Relaxed point defects in Ga3AsTe2Se (Cm)

Each is one defect in a periodic cell, named by the atoms that it adds and removes. Nearby atoms may have rearranged, and its site needn't be the most stable one. Unless it was free, the lattice is the bulk crystal's, which may come from another functional.

Sb in place of one Te atom (As8Ga24SbSe8Te15, charge +1), relaxed in r2SCAN+rVV10:
56
Lattice="1.0941 8.1309 -6.988 1.0941 -8.1309 -6.988 -13.3613 0 0.0498" pbc="T T T"
Ga 2.133 -0.04 -13.923
Se -8.948 -0.013 -13.289
Te -6.019 -2.065 -11.771
Te -5.979 1.998 -11.752
Te 0.547 -0.023 -11.703
Ga -5.221 -4.088 -10.306
Ga 1.497 -2.043 -10.307
Ga -5.295 -0.039 -10.268
Ga 1.364 2.032 -10.265
Ga -5.212 4.023 -10.261
Te -9.273 -2.017 -10.099
Te -9.384 2.046 -10.095
Te -2.608 4.006 -10.066
Sb -2.812 -0.172 -9.448
Ga -1.848 -2.51 -8.602
Ga -2.155 -6.16 -8.481
Ga -8.86 -4.047 -8.436
Ga -9.01 0.03 -8.422
Ga -8.884 4.071 -8.433
Ga -2.184 6.046 -8.4
Ga -2.197 2.113 -8.273
As -6.38 -4.076 -8.157
As -6.561 0.065 -8.172
As 0.296 -6.128 -8.113
As 0.471 -2.139 -8.096
As 0.265 2.038 -8.082
As -6.415 4.074 -8.14
As 0.281 6.055 -8.113
Ga -5.711 -1.964 -7.103
Ga -5.561 -6.096 -6.968
Se -3.309 -1.356 -7.049
Ga -5.673 2.047 -6.961
Ga -5.578 6.096 -6.965
Ga -12.137 -4.163 -6.858
Ga 1.051 -0.001 -6.931
Ga -12.21 4.047 -6.905
Se -3.28 -5.812 -6.446
Se -9.862 -4.117 -6.318
Se -10.039 -0.029 -6.325
Se -3.421 2.095 -6.252
Se -9.94 4.066 -6.344
Se -3.314 6.131 -6.345
Te -0.402 -4.037 -4.783
Te -7.004 -2.054 -4.772
Te -0.368 4.035 -4.756
Te -0.446 -0.023 -4.726
Te -7.16 2 -4.741
Ga 0.392 -2.036 -3.257
Ga -6.339 -0.004 -3.251
Ga 0.385 2.007 -3.258
Te -3.678 3.878 -3.336
Te -10.361 -2.008 -3.08
Te -3.731 -0.089 -3.088
Te -10.38 2.015 -3.07
Ga -9.995 0.008 -1.366
As -7.503 0 -1.106

Sb in place of one Te atom (As8Ga24SbSe8Te15, atomic moments summing to 0.6 μB), relaxed in r2SCAN+rVV10:
56
Lattice="1.0941 8.1309 -6.988 1.0941 -8.1309 -6.988 -13.3613 0 0.0498" pbc="T T T"
Se -8.957 0.021 -13.313
Te -6.001 -2.032 -11.722
Sb 0.69 -0.004 -11.731
Te -5.994 2.03 -11.721
Ga 1.359 -2.057 -10.265
Ga -5.201 -0.001 -10.254
Ga 1.378 2.045 -10.267
Ga -5.233 -4.07 -10.238
Ga -5.227 4.072 -10.236
Te -2.627 -4.059 -10.14
Te -9.355 -2.026 -10.11
Te -2.555 0.001 -10.114
Te -9.342 2.034 -10.095
Te -2.623 4.062 -10.115
Ga -2.176 -6.085 -8.483
Ga -2.177 6.098 -8.466
Ga -8.897 -4.052 -8.426
Ga -2.189 -2.05 -8.442
Ga -8.898 0 -8.447
Ga -2.177 2.048 -8.435
Ga -8.893 4.063 -8.419
As 0.278 -6.086 -8.166
As 0.279 6.082 -8.158
As -6.422 -4.066 -8.107
As 0.26 -2.059 -8.095
As -6.416 -0.003 -8.128
As 0.274 2.048 -8.096
As -6.416 4.066 -8.103
Ga -5.602 -2.03 -6.962
Ga 1.085 -0.005 -6.977
Ga -5.601 2.028 -6.961
Ga -5.571 -6.1 -6.944
Ga -12.267 -4.085 -6.912
Ga -12.265 4.077 -6.911
Ga -5.577 6.102 -6.945
Se -3.27 -6.06 -6.401
Se -9.982 -4.049 -6.351
Se -3.326 -2.024 -6.395
Se -9.99 0.001 -6.372
Se -3.325 2.021 -6.394
Se -3.28 6.106 -6.39
Se -9.982 4.078 -6.346
Te -0.417 -4.034 -4.762
Te -0.408 -0.005 -4.755
Te -0.429 4.021 -4.769
Te -7.098 -2.033 -4.734
Te -7.101 2.029 -4.737
Ga 0.386 -2.029 -3.289
Ga 0.385 2.028 -3.294
Ga -6.332 0.003 -3.247
Te -10.374 -2.013 -3.071
Te -3.724 -0.001 -3.134
Te -10.375 2.024 -3.081
Ga -9.993 0.014 -1.382
As -7.507 0.002 -1.099
Ga -0.075 0 -0.008

Sb in place of one Te atom (As16Ga48SbSe16Te31, charge -1), relaxed in r2SCAN+rVV10:
112
Lattice="14.4554 0 -7.0378 0 16.2618 0 12.2672 8.1309 6.9382" pbc="T T T"
Ga 14.461 4.074 -7.031
Ga 14.459 16.258 -7.026
Te 12.94 4.046 -4.832
Te 12.943 8.112 -4.831
Te 12.941 12.175 -4.834
Te 12.936 16.244 -4.825
Ga 20.395 8.115 -3.366
Ga 20.399 12.184 -3.364
Ga 20.393 16.246 -3.351
Ga 20.398 20.309 -3.365
Ga 7.035 4.054 -3.31
Ga 13.71 6.081 -3.341
Ga 7.024 8.118 -3.312
Ga 13.709 10.145 -3.341
Ga 7.035 12.178 -3.31
Ga 13.707 14.204 -3.332
Ga 7.045 16.247 -3.31
Ga 13.707 18.283 -3.329
Te 9.644 4.068 -3.164
Te 16.323 6.095 -3.186
Te 9.633 8.138 -3.169
Te 16.322 10.162 -3.186
Te 9.645 12.207 -3.157
Te 16.322 14.232 -3.181
Te 9.653 16.266 -3.152
Te 16.321 18.289 -3.18
Ga 23.443 10.168 -1.555
Ga 23.444 22.358 -1.556
Ga 3.377 4.086 -1.46
Ga 10.074 6.106 -1.504
Ga 3.372 8.13 -1.473
Ga 16.751 8.129 -1.523
Ga 10.075 10.168 -1.501
Ga 3.374 12.173 -1.463
Ga 16.748 12.2 -1.52
Ga 10.103 14.231 -1.484
Ga 23.458 14.235 -1.546
Ga 3.393 16.257 -1.464
Ga 16.733 16.259 -1.499
Ga 10.098 18.305 -1.49
Ga 23.457 18.291 -1.544
Ga 16.749 20.32 -1.518
As 5.853 4.066 -1.173
As 12.541 6.097 -1.199
As 5.851 8.128 -1.171
As 19.223 8.127 -1.223
As 12.542 10.164 -1.198
As 5.851 12.186 -1.174
As 19.222 12.196 -1.225
As 12.564 14.245 -1.19
As 5.863 16.256 -1.173
As 19.211 16.257 -1.22
As 12.559 18.275 -1.188
As 19.223 20.321 -1.224
Ga 20.054 10.166 -0.071
Ga 20.056 14.232 -0.068
Ga 20.055 18.287 -0.068
Ga 20.054 22.355 -0.069
Ga 6.688 2.036 -0.025
Ga 6.696 6.099 -0.025
Ga 13.366 8.131 -0.043
Ga 6.697 10.159 -0.025
Ga 0.007 12.178 0.003
Ga 13.36 12.204 -0.036
Ga 6.69 14.217 -0.025
Ga 13.356 20.32 -0.039
Ga 13.328 16.262 0.101
Se 15.645 8.177 0.546
Se 22.332 10.208 0.513
Se 15.646 12.229 0.548
Se 22.333 14.276 0.516
Se 22.331 18.345 0.517
Se 15.642 20.387 0.547
Se 22.333 22.413 0.512
Se 2.28 4.096 0.616
Se 8.971 6.154 0.567
Se 2.276 8.174 0.604
Se 8.971 10.22 0.571
Se 2.28 12.26 0.613
Se 8.961 14.281 0.571
Se 2.282 16.308 0.604
Se 15.651 16.31 0.564
Se 8.959 18.373 0.564
Te 18.536 10.145 2.133
Te 18.529 14.21 2.13
Sb 11.649 16.23 2.107
Te 18.528 18.283 2.129
Te 18.534 22.345 2.133
Te 5.173 6.08 2.179
Te 11.854 8.111 2.163
Te 5.174 10.148 2.18
Te 11.865 12.17 2.177
Te 5.168 14.213 2.182
Te 5.168 18.275 2.183
Te 11.858 20.307 2.169
Ga 12.632 10.148 3.646
Ga 12.585 14.321 3.585
Ga 12.578 18.157 3.573
Ga 12.625 22.331 3.641
Te 8.547 8.133 3.82
Te 15.242 10.163 3.819
Te 8.552 12.2 3.823
Te 15.215 14.224 3.818
Te 8.543 16.265 3.822
Te 15.208 18.294 3.816
Te 8.551 20.326 3.823
Te 15.236 22.357 3.814
As 11.454 10.16 5.789
As 11.465 14.215 5.775
As 11.464 18.297 5.769
As 11.453 22.353 5.788
Ga 12.267 16.26 6.931
